Relaxed structures: amorphous Si71P18Ge11 oxide

A learned potential made each cell by melting and quenching, and DFT then relaxed it at 0 K.

A cell of the glass, with its volume free (Ge3O67P6Si23), relaxed in r2SCAN+rVV10:
99
Lattice="11.3808 0 0 0 11.3808 0 0 0 11.3808" pbc="T T T"
O 11.021 7.822 0.064
O 7.188 4.272 0.293
O 1.859 5.721 0.274
O 10.196 0.772 0.35
Si 6.914 0.889 0.402
Si 5.824 3.457 0.366
O 2.048 8.247 0.564
O 7.776 9.357 0.591
O 4.026 6.814 0.956
Si 9.93 6.941 0.978
P 2.47 6.764 1.077
O 7.97 1.72 1.315
Ge 10.363 4.04 1.327
O 6.15 11.208 1.379
O 10.729 5.711 1.649
O 6.453 6.46 1.631
O 0.428 3.199 1.7
O 5.315 8.747 1.667
Si 6.662 9.71 1.72
O 2.938 2.431 1.765
Si 10.602 0.411 1.861
O 5.503 3.114 1.902
P 5.246 7.208 1.912
O 0.821 0.621 2.01
O 9.44 7.84 2.211
O 10.15 10.3 2.184
Si 1.433 2.099 2.304
O 9.051 3.631 2.453
O 2.156 6.814 2.573
P 8.465 2.198 2.743
Si 4.13 3.054 2.704
O 9.782 1.346 2.913
O 3.809 4.591 3.117
O 0.414 8.601 3.106
Si 10.223 8.969 3.054
O 7.245 9.492 3.21
O 4.673 7.025 3.354
O 7.459 2.093 3.775
Si 1.516 7.707 3.807
O 1.624 2.097 3.927
O 4.231 2.209 4.08
O 3.13 11.217 4.1
Si 4.455 5.598 4.188
Si 2.931 1.388 4.591
O 2.64 8.545 4.557
O 9.706 9.108 4.552
O 5.908 5.192 4.75
Si 6.804 9.044 4.726
O 0.953 6.621 4.853
O 5.244 9.335 4.871
O 7.15 7.48 4.987
Ge 3.632 9.86 5.075
O 3.398 5.779 5.388
O 9.513 2.895 5.493
O 8.506 5.249 5.582
Si 7.039 6.001 5.6
O 7.633 9.899 5.817
Si 9.239 9.945 5.857
O 9.866 0.079 6.002
Si 1.894 5.93 5.98
O 2.772 1.393 6.184
P 8.975 3.929 6.347
O 1.203 4.533 6.418
O 3.45 10.275 6.76
O 0.955 10.906 6.833
Si 2.433 0.111 7.127
O 7.691 3.605 7.231
O 6.567 5.967 7.156
O 10.081 9.421 7.183
O 1.994 6.864 7.304
Si 10.785 10.933 7.271
O 10.065 4.401 7.411
Si 0.281 4.152 7.714
Si 6.793 4.685 8.13
O 0.702 2.683 8.217
O 2.545 0.672 8.611
O 5.342 4.119 8.602
O 10.607 0.303 8.674
Si 1.846 6.327 8.828
O 0.644 5.247 8.88
O 3.27 5.685 9.249
Si 1.766 1.959 9.25
O 7.798 5.076 9.329
O 2.934 3.07 9.503
O 7.468 9.16 9.456
Si 4.014 4.269 9.577
O 1.374 7.704 9.628
Ge 10.998 0.01 10.359
O 9.673 9.994 10.447
O 0.942 1.299 10.468
P 8.14 9.921 10.495
O 7.651 0.053 10.607
O 0.822 9.932 10.622
Si 8.358 4.956 10.828
P 0.901 8.453 10.877
O 5.985 1.984 11.048
O 9.698 4.013 11.069
O 4.615 4.282 11.075
O 8.788 6.437 11.355

A cell of the glass, with its volume free (Ge4O69P6Si23), relaxed in r2SCAN+rVV10:
102
Lattice="11.3161 0 0 0 11.3161 0 0 0 11.3161" pbc="T T T"
O 6.473 4.122 0.047
Si 5.075 4.951 0.028
O 9.502 0.323 0.138
Si 10.756 1.341 0.177
O 3.838 3.948 0.212
Si 3.993 2.358 0.441
O 0.697 0.399 0.48
Si 6.242 7.371 0.588
O 5.24 6.189 1.042
Si 9.3 10.301 1.016
O 2.958 10.695 1.172
O 7.472 2.08 1.294
O 10.49 2.321 1.488
O 5.422 10.402 1.775
O 7.951 10.428 1.838
O 6.771 8.119 1.905
O 4.081 2.194 2.044
O 1.406 4.958 1.988
O 10.457 10.045 2.105
Si 6.679 9.644 2.411
Si 3.937 10.392 2.405
O 10.439 5.9 2.738
O 1.157 7.409 2.747
Si 7.535 2.354 2.871
P 0.712 5.874 2.867
P 10.308 2.078 3.011
O 3.694 8.885 3.004
O 7.993 3.859 3.192
O 8.895 1.466 3.297
O 11.266 0.936 3.387
O 1.425 10.107 3.402
Si 11.239 10.611 3.385
Si 4.553 1.71 3.506
O 3.989 0.185 3.605
O 6.191 1.846 3.606
O 10.514 3.355 3.748
Ge 2.137 8.528 3.68
Ge 9.255 4.977 3.766
O 7.957 6.274 3.802
O 5.448 5.613 3.992
O 6.587 9.733 4.024
O 0.967 5.652 4.416
P 6.659 6.073 4.65
O 3.898 2.578 4.704
O 10.548 10.152 4.777
O 8.703 8.609 4.924
O 10.935 7.721 5.237
Si 7.14 8.917 5.293
O 9.871 5.272 5.414
O 6.445 7.46 5.413
O 2.191 8.34 5.434
O 1.345 1.838 5.479
Si 11.223 6.13 5.57
P 10.042 8.937 5.618
Si 2.772 2.615 5.848
O 7.213 5.118 5.794
O 2.468 4.102 6.38
O 1.597 10.619 6.366
P 2.511 9.348 6.632
O 7.123 9.763 6.644
O 3.927 9.679 6.722
Si 1.551 0.861 6.803
O 0.609 5.93 6.983
O 9.977 9.228 7.037
O 3.012 1.568 7.131
Ge 6.701 4.842 7.435
O 5.085 5.498 7.395
Si 1.599 4.788 7.573
O 6.853 3.13 7.669
O 1.778 8.66 7.808
O 7.532 0.68 7.915
O 0.402 1.107 7.914
O 9.481 2.529 8.029
Si 7.223 10.44 8.097
O 0.633 3.702 8.295
Si 7.935 2.166 8.402
O 2.668 5.529 8.524
Si 11.011 2.417 8.579
O 7.885 5.423 8.626
Si 4.16 6.114 8.599
O 4.221 7.747 8.685
O 6.791 7.743 8.706
O 5.845 10.095 8.896
O 8.479 9.93 9.081
O 9.327 7.564 9.325
Si 5.491 8.559 9.291
Si 7.855 6.797 9.463
O 10.955 9.538 9.465
Ge 1.441 8.914 9.57
P 9.565 9.045 9.708
O 4.968 5.591 9.88
O 2.171 10.52 9.907
O 7.789 2.245 10.013
O 10.908 2.232 10.189
O 1.585 7.656 10.616
O 5.507 8.434 10.909
O 2.819 1.554 11.021
O 7.492 6.739 11.035
O 5.367 1.801 11.069
Si 6.793 2.546 11.233
O 9.266 9.075 11.246
Si 2.196 0.08 11.261

A cell of the glass, with its volume free (Ge4O69P6Si23), relaxed in r2SCAN+rVV10:
102
Lattice="11.4078 0 0 0 11.4078 0 0 0 11.4078" pbc="T T T"
Si 10.376 10.043 0.096
O 6.124 2.295 0.196
O 4.487 6.676 0.222
Si 9.719 4.757 0.384
O 11.329 4.444 0.53
Si 1.18 5.461 0.517
P 5.004 9.721 0.464
O 5.878 11.016 0.605
O 1.72 0.987 0.816
O 3.597 10.06 0.955
O 5.7 8.566 1.135
Si 5.681 1.139 1.221
O 4.144 1.354 1.586
Si 5.298 6.871 1.736
O 10.588 9.96 1.681
O 9.094 5.307 1.757
Ge 2.898 0.094 1.851
O 1.591 5.85 2.011
O 4.905 5.156 2.074
O 6.85 6.665 2.293
O 9.147 7.88 2.306
O 6.764 1.224 2.43
Si 8.421 6.483 2.645
O 4.148 7.469 2.701
O 1.685 10.589 2.741
Si 10.388 8.801 2.782
O 0.323 7.909 2.863
Si 1.015 6.559 3.344
O 3.524 3.636 3.477
P 4.896 4.465 3.464
O 7.983 10.666 3.495
O 4.229 11.04 3.459
P 7.356 0.651 3.72
O 1.969 1.478 3.664
O 6.036 3.628 3.809
Si 1.099 0.089 3.945
O 10.986 0.587 3.911
O 11.31 5.562 3.985
O 8.865 6.128 4.21
Si 3.833 7.059 4.221
O 10.189 9.471 4.219
O 8.511 1.407 4.316
O 2.234 6.795 4.378
Si 2.914 2.506 4.466
O 4.612 5.629 4.503
Ge 9.564 11.125 4.466
P 4.664 0.134 4.804
O 6.213 0.516 4.765
P 10.057 5.359 4.93
O 4.426 8.313 5.021
O 4.076 1.548 5.116
O 9.8 3.975 5.26
O 1.486 10.72 5.313
O 2.099 3.216 5.654
O 4.515 10.652 5.982
O 10.427 6.247 6.179
O 0.56 8.313 6.226
O 9.423 11.001 6.197
Si 1.284 9.728 6.579
Ge 4.192 8.779 6.681
Si 0.09 7.046 7.11
O 3.893 7.001 7.071
Si 2.257 3.22 7.262
O 2.676 9.403 7.321
Si 10.319 11.238 7.501
O 10.683 1.392 7.627
O 1.397 6.227 7.62
O 0.322 10.47 7.62
O 2.886 1.783 7.659
O 3.257 4.432 7.67
O 5.507 8.988 7.83
Si 2.979 6.015 7.886
O 0.846 3.45 8.016
O 10.706 7.436 8.468
O 4.707 11.379 8.575
Si 11.106 2.523 8.677
O 9.467 10.682 8.738
Si 3.619 1.091 8.915
O 9.763 3.398 8.966
Si 5.543 10.08 8.996
O 7.008 3.523 9.486
O 3.414 6.25 9.49
O 7.015 10.479 9.451
O 4.48 2.283 9.6
O 2.491 0.422 9.84
O 8.267 1.371 9.759
Si 8.401 11.187 9.811
Si 8.494 2.95 9.873
O 0.287 1.881 10.064
Ge 10.699 7.129 10.168
Si 5.661 3.104 10.28
O 4.868 9.426 10.362
O 4.964 4.555 10.577
O 9.564 5.877 10.609
Si 1.164 0.679 10.75
P 3.866 5.58 10.781
O 0.221 10.77 10.788
O 0.837 6.684 10.909
O 10.16 8.569 10.904
O 8.966 10.819 11.274
O 8.889 3.439 11.371
O 2.63 4.849 11.359

A cell of the glass, with its volume free (Ge3O67P6Si23), relaxed in r2SCAN+rVV10:
99
Lattice="11.4283 0 0 0 11.4283 0 0 0 11.4283" pbc="T T T"
O 1.655 9.258 0.228
Ge 9.045 3.83 0.421
O 4.817 0.716 0.533
O 2.753 6.922 0.659
O 7.364 7.047 0.894
O 8.785 10.504 0.864
O 7.446 4.023 1.048
Ge 2.361 3.477 1.22
O 0.812 4.34 1.286
O 0.131 7.846 1.707
Si 0.893 9.293 1.673
O 10.006 3.425 1.822
O 3.453 4.678 1.804
O 11.254 10.5 1.805
Si 5.278 1.123 2.023
O 5.428 2.732 2.027
O 2.206 2.031 2.091
Si 3.102 6.241 2.088
Si 9.668 10.56 2.2
Si 6.711 3.624 2.44
O 6.683 0.449 2.472
P 11.23 4.11 2.494
O 4.447 6.842 2.743
O 10.766 5.585 2.815
O 9.238 0.479 3.006
Si 0.302 6.899 3.016
O 1.932 9.227 2.953
O 4.18 0.742 3.127
O 1.84 6.387 3.105
O 9.372 9.244 3.108
O 7.708 2.695 3.337
O 6.184 4.872 3.289
Si 2.716 1.358 3.441
Si 7.808 1.081 3.485
O 0.304 3.379 3.646
O 1.726 0.136 3.729
Si 5.594 6.29 3.742
O 6.828 7.311 3.885
O 11.269 7.786 4.286
Si 2.168 10.124 4.306
Si 10.036 8.823 4.536
O 2.736 2.314 4.734
O 3.655 10.161 4.912
O 7.471 0.734 5.034
O 7.054 9.609 5.009
O 4.907 6.181 5.243
Si 7.393 8.053 5.193
O 10.355 10.279 5.209
O 8.983 7.94 5.395
O 1.292 9.855 5.653
O 0.761 0.971 6.038
Si 7.031 10.912 5.961
Si 1.937 2.098 6.118
Si 0.133 10.887 6.15
O 4.361 8.325 6.353
Si 4.225 9.954 6.437
O 6.66 7.394 6.506
O 5.511 10.951 6.507
O 1.27 3.504 6.584
P 5.131 6.978 6.595
O 3.105 1.667 7.19
O 8.036 10.715 7.21
O 3.25 10.549 7.63
O 10.901 10.959 7.63
O 4.754 6.236 7.782
O 0.483 8.106 7.836
Si 0.816 3.995 8.037
O 8.925 1.708 8.148
O 0.851 5.612 8.145
Ge 9.307 11.418 8.151
Si 3.384 0.58 8.345
O 10.844 3.401 8.506
O 5.388 9.05 8.581
P 0.278 6.962 8.699
O 8.575 4.427 8.786
Si 9.366 2.997 9.01
O 10.187 6.65 8.964
O 1.894 3.368 9.077
O 4.749 0.662 9.236
O 2.253 0.926 9.515
Si 9.011 5.744 9.632
O 7.669 6.647 9.798
O 3.301 8.168 9.837
P 4.763 8.687 9.845
O 9.31 10.762 9.754
O 0.932 7.095 10.139
P 1.789 2.266 10.183
Si 5.305 0.01 10.61
O 9.139 2.621 10.589
O 7.61 8.927 10.591
O 6.914 11.425 10.589
O 5.541 7.568 10.655
O 4.714 9.908 10.825
Si 8.171 10.439 10.83
O 0.51 2.13 10.874
Si 2.129 7.868 10.948
P 7.108 7.514 10.975
O 2.937 2.826 11.111
O 9.592 5.303 11.082

A cell of the glass, with its volume free (Ge4O69P6Si23), relaxed in r2SCAN+rVV10:
102
Lattice="11.6537 0 0 0 11.6537 0 0 0 11.6537" pbc="T T T"
O 4.595 7.107 0.146
O 11.636 1.421 0.272
O 9.261 7.82 0.266
O 2.055 6.473 0.353
O 10.727 3.852 0.61
O 6.813 5.861 0.847
Si 10.781 7.607 0.826
O 6.027 1.975 1.035
O 3.818 4.652 1.044
Si 3.537 6.239 0.989
Si 4.543 1.184 1.09
O 3.376 2.145 1.597
Si 11.652 0.651 1.689
O 10.819 6.258 1.693
O 11.345 8.808 1.733
O 1.064 11.086 1.679
Si 10.332 4.728 1.9
O 4.461 11.52 1.979
O 10.222 11.602 2.026
O 8.747 4.693 2.09
Si 3.318 3.641 2.211
Si 7.473 5.636 2.296
O 2.27 8.855 2.348
Si 0.886 9.662 2.433
O 1.769 3.92 2.532
O 3.657 6.701 2.532
O 7.872 7.097 2.85
O 0.37 1.681 2.889
O 4.842 9.125 2.859
O 8.041 0.796 3.145
Si 3.52 8.182 3.121
O 8.498 9.792 3.071
O 10.978 4.093 3.243
O 6.416 4.869 3.199
Si 9.163 11.275 3.179
Si 4.719 10.681 3.333
Si 0.641 3.181 3.42
O 4.143 3.754 3.585
Ge 8.137 8.352 3.985
O 0.507 9.934 3.986
O 5.966 11.318 4.109
O 6.175 2.351 4.204
Si 5.645 3.881 4.186
Si 6.914 0.949 4.306
O 3.551 10.662 4.484
O 3.322 8.087 4.721
O 9.825 11.4 4.68
O 9.581 7.867 4.854
O 1.176 3.107 4.962
O 6.745 8.437 5.014
O 9.769 2.269 5.429
O 8.266 4.301 5.361
O 5.641 4.523 5.649
Si 3.466 9.448 5.609
Ge 0.626 10.155 5.696
Si 9.265 0.75 5.821
O 7.652 0.765 5.764
O 0.12 7.065 5.799
P 9.33 3.632 6.095
P 10.577 7.851 6.06
O 0.481 0.193 6.175
O 10.665 4.423 6.167
O 10.882 9.361 6.401
O 2.116 9.675 6.45
Ge 0.511 3.529 6.487
Si 6.026 8.282 6.473
O 4.805 9.349 6.52
O 5.39 6.806 6.73
Si 6.147 5.367 6.919
O 9.923 0.424 7.266
O 9.731 7.444 7.299
O 7.649 5.914 7.407
O 0.066 2.164 7.532
P 11.479 0.612 7.562
O 9.004 3.226 7.584
O 1.43 4.436 7.64
O 7.218 8.493 7.575
Si 8.262 7.308 7.973
O 5.809 4.327 8.128
O 0.281 11.604 8.762
O 10.534 4.894 9.004
Si 9.401 3.705 9.119
Ge 0.635 4.722 9.188
Si 6.426 4.42 9.616
O 1.471 6.201 9.597
O 8.57 7.326 9.577
O 8.022 4.219 9.756
O 10.066 2.558 10.048
O 6.073 5.933 10.048
O 8.753 9.776 10.344
O 7.21 1.318 10.405
O 0.868 3.471 10.395
O 2.237 8.473 10.409
O 5.668 3.328 10.575
P 1.512 7.268 10.743
P 8.425 8.422 10.723
O 4.666 1.048 11.089
P 6.054 1.88 11.07
O 11.652 7.434 11.114
Si 11.239 2.78 11.162
O 6.943 8.182 11.208
Si 6.117 6.79 11.405

A cell of the glass, with its volume free (Ge3O69P6Si24), relaxed in r2SCAN+rVV10:
102
Lattice="11.4505 0 0 0 11.4505 0 0 0 11.4505" pbc="T T T"
Si 1.159 9.307 0.116
Si 4.246 5.383 0.223
O 0.41 5.641 0.169
O 7.207 10.449 0.349
P 8.737 10.355 0.389
Si 8.29 3.722 0.484
O 1.594 1.896 0.587
O 9.116 8.951 0.833
O 2.917 5.077 1.046
O 5.506 5.921 1.03
O 8.646 2.31 1.138
Si 1.353 5.249 1.416
O 9.298 11.342 1.371
O 7.746 4.749 1.566
O 0.76 8.988 1.658
Si 1.015 2.298 2.026
O 7.618 7.233 2.027
Si 9.443 1.361 2.133
O 0.811 3.897 2.095
Si 6.708 5.874 2.118
O 11.008 1.619 2.251
Si 8.854 8.19 2.287
O 1.24 6.466 2.447
O 10.263 7.515 2.623
Si 0.422 7.819 2.73
O 6.008 3.018 2.974
O 2.031 1.833 3.18
O 8.487 9.423 3.268
O 8.744 1.287 3.548
O 6.03 5.785 3.532
O 0.86 8.182 4.246
P 5.624 2.927 4.383
O 4.137 2.557 4.61
O 6.355 9.066 4.626
Si 2.582 2.152 4.662
Si 7.917 9.491 4.791
O 7.898 6.113 5.029
Ge 8.007 1.159 5.099
O 6.361 1.739 5.144
O 3.831 9.238 5.082
O 1.698 3.407 5.218
Si 6.258 5.801 5.214
O 10.497 6.384 5.216
O 5.86 4.147 5.315
O 5.128 7.083 5.354
O 2.453 0.803 5.54
P 5.088 8.609 5.452
O 8.008 10.933 5.487
Ge 0.61 7.066 5.578
O 8.824 8.482 5.651
Si 9.071 6.876 5.797
O 1.715 5.762 5.924
O 0.146 10.748 5.929
O 9.035 2.092 6.174
Si 1.332 0.292 6.576
P 1.727 4.291 6.551
O 6.361 5.881 6.943
O 5.571 9.034 6.923
O 0.589 8.125 6.965
O 0.717 1.6 7.229
Si 0.388 9.705 7.184
O 2.933 4.029 7.342
O 0.375 4.084 7.269
O 9.153 6.645 7.37
O 8.015 3.906 7.487
P 8.545 2.437 7.644
O 1.732 10.549 7.675
O 7.545 1.493 8.145
Si 6.982 5.012 8.083
O 10.622 9.87 8.249
Si 5.101 9.66 8.32
O 4.575 11.213 8.322
Ge 0.133 2.628 8.528
O 9.799 2.603 8.501
O 5.79 4.194 8.874
Si 9.083 6.664 8.951
O 4 8.693 9.042
O 7.709 5.852 9.29
O 6.378 9.691 9.369
O 10.417 5.981 9.5
O 9.042 8.168 9.54
Si 4.362 0.632 9.677
O 5.339 1.948 9.722
Si 10.164 9.316 9.662
O 0.276 1.25 9.758
O 0.461 3.788 9.848
O 2.875 1.118 9.909
P 5.736 3.342 10.125
Si 10.954 4.869 10.525
O 3.979 6.446 10.486
Si 3.877 8.057 10.529
O 9.35 10.555 10.458
O 11.4 8.854 10.579
Si 1.486 0.928 10.742
O 7.093 3.342 10.827
Si 5.913 9.964 10.901
O 4.883 11.205 10.944
O 4.651 3.905 11.038
O 9.604 4.252 11.2
O 2.479 8.459 11.206
O 5.13 8.657 11.433
O 1.397 10.876 11.356
